Relaxed point defects in Er4Zr3O12 (P-1)

Each is one defect in a periodic cell, named by the atoms that it adds and removes. Nearby atoms may have rearranged, and its site needn't be the most stable one. Unless it was free, the lattice is the bulk crystal's, which may come from another functional.

Ta in place of one Zr atom (Er16O48TaZr11, charge -2, atomic moments summing to 0.7 μB), loosely relaxed in r2SCAN:
76
Lattice="7.3194 -6.2343 0.0047 7.2576 1.2885 -6.2786 10.5214 4.9459 6.2742" pbc="T T T"
Zr 14.643 -4.801 -6.074
Er 11.704 -3.235 -5.453
O 10.18 -1.573 -5.146
O 7.555 0.216 -4.298
Ta 14.762 -2.197 -4.212
Zr 8.341 -1.668 -4.184
Er 11.552 -0.089 -3.874
O 12.686 -2.018 -3.676
O 11.281 -4.316 -3.579
O 10.478 1.824 -3.542
O 15.708 -0.745 -2.785
O 9.593 -0.636 -2.726
O 13.636 3.218 -2.658
O 8.38 -3.023 -2.625
Er 8.503 1.373 -2.603
Er 14.679 1.266 -2.489
Er 9.445 -4.913 -2.436
O 14.63 -3.066 -2.363
Zr 12.518 -3.383 -2.041
O 5.89 0.909 -1.966
Zr 11.555 2.857 -2.024
O 12.319 0.883 -1.899
O 18.513 0.898 -1.928
O 10.685 -3.407 -1.104
O 15.968 2.826 -1.096
O 9.744 2.864 -1.118
O 6.877 -1.697 -0.889
Er 9.124 -1.647 -0.864
Er 15.388 -1.695 -0.808
Er 14.449 4.54 -0.832
O 19.522 -1.875 -0.68
O 13.099 -1.816 -0.717
O 2.004 0.468 -0.416
O 20.805 0.495 -0.384
O 8.245 0.574 -0.446
O 14.533 0.473 -0.349
Zr 6.279 0.042 0.02
Zr 12.544 -0.013 0.02
Zr 18.834 -0.028 -0.015
O 6.647 -4.075 0.297
O 4.298 -0.517 0.345
O 10.557 -0.496 0.414
O 16.875 -0.517 0.393
O 23.176 -0.439 0.431
O 5.579 1.96 0.641
O 18.239 1.825 0.718
O 11.903 1.881 0.687
Er 9.643 1.694 0.83
Er 10.64 -4.549 0.867
Er 15.97 1.692 0.872
O 9.087 -2.82 1.074
O 15.393 -2.847 1.131
O 14.38 3.39 1.112
O 19.108 -0.938 1.928
O 6.457 -0.625 1.928
O 12.829 -0.936 1.957
Zr 12.55 3.337 2.042
Zr 13.561 -2.922 2.073
Er 10.328 -1.366 2.458
Er 16.686 -1.337 2.483
Er 15.654 4.871 2.471
O 11.47 -3.227 2.722
O 9.309 0.593 2.728
O 15.591 0.584 2.727
O 10.436 2.999 2.673
O 16.72 2.953 2.65
O 13.738 4.311 3.542
O 14.801 -1.904 3.576
O 12.606 1.915 3.579
Er 13.72 0.047 3.829
Zr 10.53 1.638 4.249
O 17.598 -0.388 4.314
Zr 16.804 1.576 4.311
O 14.909 1.542 5.121
Er 13.384 3.243 5.434
O 11.15 3.09 5.594

Ta in place of one Zr atom (Er16O48TaZr11, atomic moments summing to 0.8 μB), loosely relaxed in r2SCAN:
76
Lattice="7.3194 -6.2343 0.0047 7.2576 1.2885 -6.2786 10.5214 4.9459 6.2742" pbc="T T T"
O 13.944 -3.084 -5.598
Er 11.695 -3.237 -5.432
O 10.134 -1.544 -5.158
O 7.536 0.354 -4.387
Zr 8.3 -1.606 -4.227
Zr 14.57 -1.614 -4.235
Er 11.381 -0.049 -3.842
O 11.347 -4.335 -3.563
O 12.474 -1.936 -3.613
O 10.312 1.899 -3.561
O 8.374 -3.002 -2.666
O 14.644 -3.006 -2.67
O 9.495 -0.603 -2.724
O 15.771 -0.608 -2.723
O 13.611 3.235 -2.67
Er 8.42 1.347 -2.471
Er 9.467 -4.885 -2.441
Er 14.701 1.344 -2.444
Zr 12.549 -3.342 -2.061
Zr 11.511 2.895 -2.059
O 5.999 0.918 -1.95
O 12.272 0.919 -1.941
O 18.551 0.922 -1.932
O 10.72 -3.412 -1.119
O 9.681 2.836 -1.127
O 15.959 2.834 -1.111
Er 9.153 -1.692 -0.849
Er 15.43 -1.698 -0.843
Er 14.409 4.542 -0.848
O 6.898 -1.854 -0.695
O 13.171 -1.861 -0.707
O 19.461 -1.864 -0.699
O 1.914 0.49 -0.383
O 8.239 0.515 -0.387
O 14.522 0.503 -0.376
O 20.806 0.49 -0.37
Ta 7.318 -6.227 0.004
Zr 6.273 0.014 0.002
Zr 12.55 0.006 0.001
Zr 18.826 -0.003 -0.001
O 4.293 -0.48 0.37
O 10.578 -0.492 0.377
O 16.86 -0.503 0.389
O 23.184 -0.479 0.384
O 5.636 1.876 0.698
O 11.929 1.872 0.706
O 18.201 1.867 0.696
Er 10.688 -4.533 0.848
Er 9.669 1.709 0.845
Er 15.945 1.703 0.851
O 9.142 -2.823 1.113
O 15.418 -2.826 1.127
O 14.38 3.424 1.12
O 6.548 -0.911 1.934
O 12.829 -0.909 1.941
O 19.102 -0.907 1.951
Zr 13.589 -2.886 2.059
Zr 12.55 3.351 2.063
Er 10.396 -1.333 2.446
Er 15.634 4.896 2.442
Er 16.677 -1.337 2.471
O 11.487 -3.224 2.67
O 9.329 0.621 2.726
O 15.604 0.614 2.726
O 10.456 3.017 2.67
O 16.726 3.012 2.668
O 14.787 -1.888 3.562
O 12.625 1.947 3.613
O 13.75 4.345 3.564
Er 13.717 0.061 3.841
Zr 10.529 1.625 4.236
Zr 16.799 1.615 4.231
O 17.561 -0.346 4.385
O 14.965 1.554 5.16
Er 13.403 3.246 5.433
O 11.154 3.099 5.593

Ta in place of one Zr atom (Er32O96TaZr23, charge +1), relaxed in r2SCAN:
152
Lattice="1.966 2.5769 -12.5574 3.0726 -11.1803 -6.2693 -11.5662 1.2884 -6.2788" pbc="T T T"
O -3.467 -6.704 -22.375
O -6.445 -5.371 -21.491
Er -5.348 -7.243 -21.267
Zr -2.265 -5.712 -20.874
O -1.506 -7.694 -20.761
O -4.101 -5.771 -19.943
Er -5.67 -4.068 -19.669
O -7.934 -4.228 -19.551
O -9.043 2.114 -19.585
O -1.646 -4.236 -19.527
O -5.543 -8.101 -19.203
O 0.759 -8.122 -19.192
O -6.589 -1.864 -19.213
O -4.25 -2.87 -18.45
O -1.862 -6.743 -18.127
Er -4.12 -6.906 -17.978
Er 2.159 -6.894 -17.991
Er -5.166 -0.674 -17.986
O -5.691 -5.205 -17.71
O 0.596 -5.219 -17.712
O -6.75 1.034 -17.72
O -9.28 3.01 -16.995
O -8.273 -3.285 -16.903
O -2 -3.29 -16.893
Zr -7.517 -5.264 -16.775
Zr -1.24 -5.268 -16.773
Zr -8.56 0.964 -16.764
Er -4.435 -3.718 -16.383
Er 1.844 -3.724 -16.387
Er -5.483 2.527 -16.391
O -3.337 -5.601 -16.157
O 2.958 -5.607 -16.192
O -4.394 0.64 -16.167
O -4.471 -7.998 -16.103
O 1.825 -8.001 -16.138
O -5.508 -1.766 -16.114
O 0.775 -1.762 -16.112
O -6.324 -4.285 -15.268
O -0.039 -4.27 -15.275
O -7.384 1.974 -15.28
O -7.452 -6.697 -15.223
O -1.163 -6.669 -15.221
O -8.479 -0.436 -15.235
O -2.21 -0.433 -15.231
Er -6.325 -8.549 -14.988
Er -0.066 -8.549 -14.998
Er -7.386 -2.324 -14.998
Er -1.12 -2.323 -15.003
Zr -3.256 -7.001 -14.606
Zr 3.024 -7.004 -14.625
Zr -4.311 -0.767 -14.616
Zr 1.948 -0.777 -14.631
O -2.5 -8.975 -14.487
O 3.789 -8.985 -14.508
O -3.549 -2.744 -14.491
O 2.721 -2.743 -14.5
O -5.094 -7.084 -13.662
O 1.198 -7.064 -13.684
O -6.139 -0.827 -13.673
O 0.139 -0.823 -13.682
Er -6.655 -5.37 -13.39
Er -0.375 -5.358 -13.4
Er -7.698 0.876 -13.395
Er -1.43 0.863 -13.429
O -2.635 -5.525 -13.255
O -3.678 0.709 -13.266
O -8.915 -5.563 -13.221
O -9.952 0.707 -13.249
O -6.613 -9.375 -12.858
O -0.254 -9.389 -12.928
O -7.57 -3.171 -12.931
O -1.295 -3.152 -12.93
Zr -2.224 -9.888 -12.551
Zr -3.263 -3.658 -12.552
Zr 3.01 -3.653 -12.562
Zr -4.303 2.571 -12.553
Zr -9.537 -3.663 -12.543
O -5.232 -4.164 -12.174
O 1.043 -4.145 -12.173
O -6.273 2.073 -12.176
O 0.085 2.063 -12.244
O 3.425 -8.024 -11.855
O 2.388 -1.753 -11.884
O -2.848 -8.026 -11.837
O -3.892 -1.791 -11.849
Er -5.097 -8.179 -11.675
Er 1.171 -8.192 -11.709
Er -6.151 -1.959 -11.704
Er 0.128 -1.946 -11.714
O -6.665 -6.493 -11.421
O -0.387 -6.489 -11.43
O -7.724 -0.252 -11.419
O -1.433 -0.232 -11.442
O -9.248 -4.574 -10.605
O -2.978 -4.573 -10.613
O -10.315 1.669 -10.596
O -4.027 1.659 -10.617
Zr -8.474 -6.54 -10.474
Zr -2.216 -6.549 -10.487
Zr -9.551 -0.313 -10.479
Zr -3.271 -0.315 -10.498
Er -5.407 -4.994 -10.101
Er 0.859 -4.993 -10.106
Er -6.461 1.233 -10.105
Er -0.201 1.232 -10.116
O -4.317 -6.884 -9.872
O 1.952 -6.88 -9.869
O -5.364 -0.647 -9.883
O 0.925 -0.62 -9.881
O 0.857 -9.291 -9.824
O -6.488 -3.046 -9.829
O -0.203 -3.032 -9.837
O -7.302 -5.554 -8.992
O -1.019 -5.55 -8.99
O -8.352 0.685 -8.965
O -2.056 0.682 -9
O -2.133 -7.957 -8.937
O -9.484 -1.71 -8.912
O -3.19 -1.716 -8.947
Er -1.044 -9.843 -8.714
Er -8.371 -3.593 -8.717
Er -2.092 -3.598 -8.721
Zr 2.033 -8.281 -8.34
Zr 0.99 -2.052 -8.329
Zr -5.286 -2.049 -8.331
O -4.527 -4.027 -8.21
O 1.746 -4.031 -8.201
O 2.753 -10.328 -8.11
O 0.223 -8.351 -7.385
O -7.124 -2.097 -7.392
O -0.836 -2.111 -7.394
Er -1.36 -6.643 -7.117
Er -8.684 -0.425 -7.113
Er -2.407 -0.411 -7.127
O -4.665 -0.573 -6.977
O -2.277 -4.446 -6.653
Zr -4.246 -4.947 -6.273
Zr 0.983 1.288 -6.278
O 0.063 -5.453 -5.891
O -7.286 0.805 -5.913
O -0.984 0.785 -5.901
O -4.881 -3.081 -5.576
O 1.407 -3.088 -5.553
O 2.517 -9.428 -5.521
Er -0.857 -3.248 -5.435
O -2.426 -1.546 -5.161
O -5.021 0.377 -4.343
Zr -4.262 -1.604 -4.229
Er -1.179 -0.074 -3.837
O -0.082 -1.946 -3.613
O -3.06 -0.613 -2.729
Ta 0.001 0 0

Ta in place of one Zr atom (Er16O48TaZr11, charge +1), relaxed in HSE06:
76
Lattice="7.3194 -6.2343 0.0047 7.2576 1.2885 -6.2786 10.5214 4.9459 6.2742" pbc="T T T"
O 14.026 -3.205 -5.512
Er 11.7 -3.238 -5.439
O 10.111 -1.547 -5.167
O 7.579 0.413 -4.453
Zr 8.304 -1.623 -4.206
Zr 14.598 -1.597 -4.201
Er 11.384 -0.052 -3.841
O 11.356 -4.343 -3.58
O 12.493 -1.948 -3.65
O 10.323 1.893 -3.558
O 8.356 -3.04 -2.672
O 14.648 -3.002 -2.657
O 9.468 -0.617 -2.734
O 15.761 -0.611 -2.728
O 13.603 3.232 -2.658
Er 9.493 -4.89 -2.436
Er 14.693 1.342 -2.444
Er 8.436 1.359 -2.448
Zr 12.562 -3.336 -2.077
Zr 11.508 2.897 -2.068
O 6.001 0.919 -1.957
O 12.265 0.923 -1.934
O 18.546 0.924 -1.932
O 10.733 -3.432 -1.129
O 9.684 2.821 -1.127
O 15.958 2.829 -1.12
Er 14.377 4.526 -0.863
Er 9.157 -1.699 -0.836
Er 15.43 -1.696 -0.837
O 6.896 -1.893 -0.685
O 13.162 -1.856 -0.733
O 19.438 -1.849 -0.717
O 8.235 0.492 -0.389
O 14.516 0.501 -0.377
O 20.809 0.488 -0.365
O 1.879 0.513 -0.317
Ta 7.323 -6.232 0.004
Zr 6.274 0.001 -0.003
Zr 12.55 0.001 -0.001
Zr 18.827 0.002 0.004
O 23.221 -0.506 0.318
O 4.291 -0.486 0.362
O 10.584 -0.498 0.376
O 16.866 -0.49 0.386
O 5.662 1.85 0.718
O 11.937 1.859 0.729
O 18.202 1.895 0.684
Er 9.67 1.698 0.836
Er 15.942 1.699 0.837
Er 10.721 -4.523 0.863
O 9.143 -2.826 1.119
O 15.415 -2.82 1.125
O 14.369 3.435 1.128
O 6.552 -0.922 1.931
O 12.834 -0.924 1.933
O 19.1 -0.917 1.957
Zr 13.593 -2.897 2.068
Zr 12.538 3.338 2.074
Er 16.664 -1.357 2.445
Er 10.407 -1.341 2.443
Er 15.607 4.894 2.436
O 11.498 -3.231 2.659
O 9.339 0.612 2.727
O 15.632 0.618 2.734
O 10.452 3.004 2.656
O 16.743 3.042 2.672
O 14.778 -1.892 3.558
O 12.607 1.95 3.647
O 13.743 4.345 3.58
Er 13.715 0.053 3.838
Zr 10.503 1.599 4.2
Zr 16.798 1.624 4.205
O 17.519 -0.416 4.451
O 14.988 1.549 5.166
Er 13.403 3.234 5.438
O 11.074 3.209 5.508

Ta in place of one Zr atom (Er16O48TaZr11, atomic moments summing to 0.8 μB), loosely relaxed in HSE06:
76
Lattice="7.3194 -6.2343 0.0047 7.2576 1.2885 -6.2786 10.5214 4.9459 6.2742" pbc="T T T"
O 13.946 -3.086 -5.591
Er 11.697 -3.235 -5.434
O 10.128 -1.536 -5.156
O 7.539 0.345 -4.384
Zr 8.301 -1.614 -4.221
Zr 14.572 -1.616 -4.226
Er 11.38 -0.048 -3.836
O 11.361 -4.333 -3.56
O 12.48 -1.934 -3.62
O 10.318 1.899 -3.561
O 8.37 -3.002 -2.658
O 14.641 -3.008 -2.671
O 9.487 -0.603 -2.727
O 15.763 -0.61 -2.726
O 13.608 3.23 -2.665
Er 8.428 1.349 -2.463
Er 9.47 -4.883 -2.447
Er 14.708 1.343 -2.447
Zr 12.55 -3.33 -2.067
Zr 11.509 2.905 -2.071
O 5.993 0.931 -1.942
O 12.268 0.933 -1.932
O 18.546 0.932 -1.926
O 10.727 -3.418 -1.119
O 9.691 2.834 -1.125
O 15.964 2.832 -1.111
Er 14.402 4.544 -0.85
Er 9.154 -1.687 -0.848
Er 15.432 -1.698 -0.845
O 13.169 -1.851 -0.722
O 19.455 -1.855 -0.715
O 6.896 -1.843 -0.714
O 1.913 0.489 -0.385
O 8.234 0.513 -0.385
O 14.516 0.502 -0.377
O 20.803 0.49 -0.369
Ta 7.32 -6.23 0.005
Zr 6.274 0.015 0.003
Zr 12.549 0.005 0
Zr 18.824 -0.004 -0.003
O 4.296 -0.479 0.372
O 10.583 -0.491 0.379
O 16.863 -0.502 0.386
O 23.188 -0.476 0.387
O 5.644 1.867 0.715
O 11.932 1.862 0.722
O 18.204 1.855 0.714
Er 9.667 1.709 0.844
Er 15.946 1.699 0.849
Er 10.697 -4.532 0.852
O 9.133 -2.821 1.112
O 15.407 -2.823 1.126
O 14.372 3.429 1.12
O 6.553 -0.921 1.926
O 12.833 -0.919 1.932
O 19.107 -0.919 1.942
Zr 13.588 -2.893 2.072
Zr 12.549 3.343 2.069
Er 10.391 -1.334 2.448
Er 15.63 4.892 2.447
Er 16.672 -1.338 2.465
O 11.491 -3.219 2.666
O 9.336 0.621 2.725
O 15.611 0.613 2.728
O 10.458 3.018 2.669
O 16.728 3.012 2.661
O 14.783 -1.89 3.561
O 12.619 1.944 3.619
O 13.74 4.344 3.561
Er 13.719 0.057 3.839
Zr 10.525 1.626 4.225
Zr 16.795 1.623 4.223
O 17.56 -0.335 4.386
O 14.969 1.548 5.157
Er 13.4 3.246 5.434
O 11.152 3.098 5.587

Ta in place of one Zr atom (Er16O48TaZr11, charge -1), loosely relaxed in HSE06:
76
Lattice="7.3194 -6.2343 0.0047 7.2576 1.2885 -6.2786 10.5214 4.9459 6.2742" pbc="T T T"
O 13.992 -3.18 -5.588
Er 11.745 -3.257 -5.449
O 10.216 -1.563 -5.128
O 7.51 0.392 -4.375
Zr 14.587 -1.68 -4.252
Zr 8.313 -1.573 -4.329
Er 11.398 -0.065 -3.838
O 11.374 -4.333 -3.568
O 12.512 -1.946 -3.611
O 10.321 1.887 -3.573
O 9.488 -0.602 -2.756
O 8.377 -2.987 -2.663
O 14.657 -3.018 -2.662
O 15.776 -0.625 -2.738
O 13.617 3.215 -2.708
Er 9.464 -4.882 -2.478
Er 8.423 1.332 -2.491
Er 14.729 1.325 -2.455
Zr 12.558 -3.349 -2.065
Zr 11.529 2.903 -2.085
O 5.991 0.925 -1.932
O 12.279 0.92 -1.945
O 18.559 0.914 -1.891
O 10.724 -3.446 -1.127
O 9.709 2.821 -1.137
O 15.936 2.778 -1.097
Er 9.139 -1.704 -0.88
Er 14.445 4.529 -0.884
Er 15.448 -1.708 -0.835
O 13.171 -1.89 -0.696
O 19.49 -1.899 -0.709
O 6.874 -1.845 -0.725
O 1.844 0.393 -0.429
O 8.228 0.501 -0.404
O 14.53 0.453 -0.391
O 20.822 0.483 -0.37
O 18.53 4.132 -0.27
Zr 6.279 0.012 0.015
Zr 12.553 -0.004 -0.007
Zr 18.824 -0.011 -0.029
O 16.877 -0.561 0.413
O 4.291 -0.476 0.375
O 10.576 -0.49 0.358
O 23.188 -0.502 0.377
O 11.99 1.831 0.714
O 5.604 1.852 0.706
Er 10.667 -4.552 0.84
Er 9.695 1.694 0.816
Er 15.965 1.65 0.849
O 18.219 1.72 0.863
O 15.375 -2.854 1.119
O 9.14 -2.835 1.088
O 14.395 3.428 1.108
O 6.57 -0.949 1.907
O 12.792 -0.907 1.927
Zr 13.565 -2.885 2.04
O 19.167 -0.932 1.95
Zr 12.582 3.367 2.041
Er 15.653 4.899 2.445
Er 10.407 -1.29 2.476
O 10.467 3.02 2.477
Er 16.65 -1.363 2.567
O 16.738 3.024 2.619
O 11.473 -3.22 2.66
O 15.566 0.62 2.725
O 9.337 0.66 2.73
O 14.697 -1.864 3.536
O 13.788 4.334 3.567
O 12.538 2.02 3.669
Er 13.64 0.076 3.854
Zr 16.8 1.654 4.179
Zr 10.436 1.9 4.209
O 17.544 -0.271 4.379
O 14.966 1.548 5.147
Er 13.446 3.22 5.451
Ta 10.476 4.753 6.092

Ta in place of one Zr atom (Er16O48TaZr11, charge -2, atomic moments summing to 0.6 μB), loosely relaxed in HSE06:
76
Lattice="7.3194 -6.2343 0.0047 7.2576 1.2885 -6.2786 10.5214 4.9459 6.2742" pbc="T T T"
Ta 14.625 -4.711 -6.012
Er 11.696 -3.24 -5.452
O 10.151 -1.559 -5.155
O 7.582 0.258 -4.381
Zr 14.687 -2.023 -4.226
Zr 8.321 -1.658 -4.191
Er 11.485 -0.069 -3.873
O 12.578 -1.997 -3.673
O 11.273 -4.332 -3.589
O 10.43 1.862 -3.536
O 15.77 -0.669 -2.733
O 9.554 -0.621 -2.735
O 13.633 3.222 -2.671
O 8.368 -3.021 -2.631
Er 8.454 1.365 -2.591
Er 14.695 1.279 -2.495
Er 9.438 -4.905 -2.437
O 14.648 -3.027 -2.408
Zr 12.529 -3.378 -2.084
O 5.927 0.923 -1.965
Zr 11.543 2.886 -2.048
O 12.317 0.909 -1.923
O 18.534 0.949 -1.91
O 10.709 -3.433 -1.123
O 15.964 2.831 -1.098
O 9.747 2.863 -1.116
O 6.885 -1.697 -0.889
Er 9.136 -1.644 -0.859
Er 15.403 -1.683 -0.815
Er 14.446 4.55 -0.85
O 13.099 -1.825 -0.719
O 19.507 -1.846 -0.716
O 1.925 0.492 -0.386
O 14.528 0.489 -0.359
O 20.81 0.487 -0.379
O 8.226 0.578 -0.423
Zr 6.274 0.026 0.025
Zr 12.549 0 0
Zr 18.832 -0.014 -0.021
O 6.612 -4.092 0.211
O 4.282 -0.49 0.351
O 16.88 -0.496 0.407
O 10.569 -0.443 0.383
O 23.237 -0.421 0.367
O 18.235 1.841 0.717
O 5.599 1.913 0.703
O 11.936 1.891 0.7
Er 9.659 1.712 0.827
Er 10.617 -4.524 0.87
Er 15.97 1.707 0.872
O 9.173 -2.752 1.08
O 15.391 -2.823 1.134
O 14.382 3.441 1.116
O 12.826 -0.917 1.939
O 19.114 -0.932 1.923
O 6.517 -0.815 1.893
Zr 13.564 -2.904 2.073
Zr 12.557 3.351 2.06
Er 10.356 -1.327 2.449
Er 15.668 4.915 2.449
Er 16.682 -1.327 2.493
O 16.729 2.99 2.638
O 11.482 -3.205 2.711
O 9.324 0.627 2.727
O 15.608 0.606 2.742
O 10.448 3.021 2.664
O 14.781 -1.885 3.566
O 12.598 1.944 3.605
O 13.737 4.331 3.556
Er 13.71 0.064 3.837
Zr 16.796 1.581 4.315
Zr 10.523 1.685 4.256
O 17.592 -0.384 4.35
O 14.896 1.558 5.121
Er 13.355 3.262 5.445
O 11.117 3.155 5.589

Ta in place of one Zr atom (Er16O48TaZr11, charge -3), loosely relaxed in HSE06:
76
Lattice="7.3194 -6.2343 0.0047 7.2576 1.2885 -6.2786 10.5214 4.9459 6.2742" pbc="T T T"
Ta 14.64 -4.769 -6.106
Er 11.646 -3.221 -5.48
O 10.112 -1.569 -5.144
O 7.526 0.266 -4.364
Zr 14.671 -1.909 -4.214
Zr 8.257 -1.675 -4.191
Er 11.472 -0.082 -3.821
O 12.56 -2.025 -3.667
O 11.31 -4.335 -3.571
O 10.413 1.83 -3.515
O 15.752 -0.699 -2.757
O 9.53 -0.63 -2.73
O 8.385 -3.052 -2.65
Er 8.452 1.363 -2.58
O 13.626 3.203 -2.637
Er 9.454 -4.964 -2.493
O 14.607 -3.039 -2.491
Er 14.678 1.267 -2.501
Zr 12.522 -3.326 -1.997
O 12.352 0.887 -1.951
O 5.91 0.935 -1.932
O 18.411 0.932 -1.912
Zr 11.529 2.835 -1.933
O 9.636 2.846 -1.176
O 10.705 -3.425 -1.092
O 15.913 2.851 -1.075
O 6.95 -1.728 -0.866
O 19.476 -1.715 -0.882
Er 14.399 4.616 -0.863
Er 15.381 -1.7 -0.817
Er 9.195 -1.63 -0.838
O 13.117 -1.81 -0.686
O 1.947 0.478 -0.374
O 8.23 0.545 -0.425
O 14.577 0.458 -0.447
O 20.792 0.542 -0.416
Zr 6.275 -0.014 0.005
Zr 18.811 -0.002 0.008
Zr 12.626 0.154 0.166
O 6.587 -4.132 0.267
O 11.794 2.127 0.314
O 4.296 -0.508 0.39
O 16.865 -0.55 0.391
O 23.252 -0.346 0.425
O 10.612 -0.39 0.453
O 5.628 1.872 0.7
O 18.15 1.906 0.669
Er 9.628 1.713 0.814
Er 10.664 -4.539 0.915
Er 15.815 1.708 0.912
O 15.409 -2.857 1.137
O 9.172 -2.772 1.085
O 14.399 3.551 1.089
O 6.555 -0.937 1.867
O 19.085 -0.851 1.898
O 12.787 -1.05 1.987
Zr 13.571 -2.949 2.109
Zr 12.661 3.02 2.097
Er 10.395 -1.351 2.482
Er 16.796 -1.382 2.453
Er 15.62 4.895 2.467
O 10.545 2.917 2.638
O 11.464 -3.279 2.691
O 9.283 0.624 2.734
O 16.701 2.994 2.699
O 15.785 0.543 2.782
O 14.842 -1.899 3.546
O 13.734 4.258 3.56
Er 13.785 0.113 3.668
O 12.551 1.903 3.859
Zr 16.84 1.545 4.347
Zr 10.47 1.618 4.31
O 17.652 -0.436 4.407
O 14.943 1.592 5.108
Er 13.329 3.249 5.479
O 11.057 3.219 5.632

Nb in place of one Zr atom (Er16NbO48Zr11, charge -1, atomic moments summing to 1.8 μB), loosely relaxed in r2SCAN:
76
Lattice="7.3194 -6.2343 0.0047 7.2576 1.2885 -6.2786 10.5214 4.9459 6.2742" pbc="T T T"
O 13.954 -3.12 -5.528
Er 11.714 -3.227 -5.41
O 10.125 -1.544 -5.167
O 7.538 0.363 -4.342
Zr 8.306 -1.599 -4.221
Nb 14.554 -1.586 -4.201
Er 11.404 -0.063 -3.838
O 11.341 -4.359 -3.568
O 12.408 -1.966 -3.558
O 10.31 1.893 -3.566
O 8.371 -3.016 -2.68
O 9.498 -0.615 -2.72
O 15.865 -0.563 -2.662
O 13.614 3.228 -2.686
O 14.642 -3.026 -2.62
Er 14.702 1.316 -2.464
Er 9.476 -4.891 -2.447
Er 8.421 1.348 -2.448
Zr 11.509 2.892 -2.075
Zr 12.559 -3.345 -2.049
O 5.984 0.894 -1.951
O 12.266 0.919 -1.936
O 18.56 0.925 -1.939
O 10.71 -3.412 -1.13
O 9.696 2.832 -1.122
O 15.961 2.832 -1.123
Er 15.419 -1.697 -0.88
Er 14.39 4.523 -0.858
Er 9.143 -1.713 -0.833
O 6.885 -1.851 -0.747
O 13.162 -1.873 -0.672
O 19.457 -1.866 -0.711
O 1.969 0.489 -0.396
O 8.235 0.512 -0.381
O 14.508 0.503 -0.376
O 20.797 0.502 -0.369
Zr 7.311 -6.21 0.011
Zr 6.267 -0.004 0.013
Zr 12.543 -0.005 -0.002
Zr 18.826 0 -0.01
O 4.297 -0.511 0.37
O 10.574 -0.487 0.36
O 16.857 -0.5 0.376
O 23.13 -0.517 0.364
O 5.629 1.88 0.676
O 11.923 1.865 0.712
O 18.203 1.859 0.702
Er 10.683 -4.515 0.846
Er 9.664 1.703 0.835
Er 15.944 1.696 0.831
O 9.186 -2.832 1.113
O 15.42 -2.831 1.118
O 14.369 3.397 1.108
O 12.832 -0.911 1.941
O 19.104 -0.918 1.933
O 6.539 -0.833 1.941
Zr 13.586 -2.892 2.043
Zr 12.547 3.342 2.054
Er 10.375 -1.353 2.432
Er 16.666 -1.34 2.434
Er 15.632 4.894 2.433
O 16.719 3.002 2.641
O 11.504 -3.224 2.672
O 9.332 0.627 2.71
O 15.587 0.61 2.705
O 10.45 3.02 2.669
O 14.79 -1.896 3.558
O 12.626 1.936 3.6
O 13.748 4.328 3.55
Er 13.714 0.051 3.841
Zr 10.528 1.607 4.215
Zr 16.795 1.611 4.198
O 17.547 -0.368 4.332
O 14.976 1.535 5.153
Er 13.397 3.247 5.429
O 11.149 3.075 5.572

Nb in place of one Zr atom (Er16NbO48Zr11, charge -3, atomic moments summing to 1.7 μB), loosely relaxed in r2SCAN:
76
Lattice="7.3194 -6.2343 0.0047 7.2576 1.2885 -6.2786 10.5214 4.9459 6.2742" pbc="T T T"
Zr 14.651 -4.776 -6.079
Er 11.713 -3.233 -5.442
O 10.158 -1.572 -5.154
O 7.55 0.21 -4.306
Nb 14.757 -2.208 -4.227
Zr 8.337 -1.667 -4.169
Er 11.545 -0.091 -3.873
O 12.584 -2.028 -3.657
O 11.278 -4.345 -3.59
O 10.476 1.837 -3.543
O 15.793 -0.684 -2.705
O 9.587 -0.635 -2.723
O 13.647 3.219 -2.658
O 8.378 -3.028 -2.613
Er 8.489 1.39 -2.62
Er 14.694 1.256 -2.487
Er 9.454 -4.916 -2.446
O 14.603 -3.101 -2.28
Zr 12.521 -3.379 -2.053
O 5.86 0.886 -1.958
Zr 11.56 2.858 -2.027
O 12.323 0.886 -1.9
O 18.531 0.917 -1.92
O 10.685 -3.412 -1.12
O 15.976 2.821 -1.092
O 9.756 2.867 -1.116
O 6.883 -1.704 -0.879
Er 9.127 -1.65 -0.848
Er 15.378 -1.691 -0.82
Er 14.458 4.54 -0.83
O 19.529 -1.872 -0.683
O 13.072 -1.811 -0.701
O 2.016 0.462 -0.435
O 20.808 0.49 -0.385
O 8.234 0.58 -0.442
O 14.528 0.483 -0.332
Zr 6.273 0.037 0.021
Zr 12.544 -0.006 0.022
Zr 18.837 -0.024 -0.02
O 6.576 -4.114 0.199
O 4.301 -0.539 0.343
O 10.558 -0.459 0.406
O 16.878 -0.514 0.399
O 23.18 -0.456 0.426
O 18.242 1.819 0.733
O 11.903 1.895 0.675
O 5.571 1.955 0.651
Er 9.64 1.696 0.821
Er 10.613 -4.528 0.864
Er 15.978 1.69 0.883
O 9.184 -2.779 1.073
O 15.392 -2.847 1.133
O 14.383 3.382 1.107
O 19.119 -0.937 1.915
O 6.459 -0.624 1.935
O 12.836 -0.932 1.957
Zr 12.551 3.34 2.033
Zr 13.561 -2.923 2.072
Er 10.33 -1.364 2.457
Er 16.685 -1.338 2.475
Er 15.659 4.868 2.467
O 11.49 -3.218 2.736
O 9.313 0.609 2.723
O 15.591 0.577 2.733
O 16.717 2.948 2.66
O 10.439 3.005 2.663
O 13.735 4.299 3.532
O 14.803 -1.903 3.577
O 12.603 1.911 3.557
Er 13.717 0.047 3.832
Zr 10.533 1.646 4.241
O 17.619 -0.413 4.279
Zr 16.806 1.548 4.344
O 14.88 1.545 5.106
Er 13.381 3.239 5.43
O 11.155 3.081 5.581
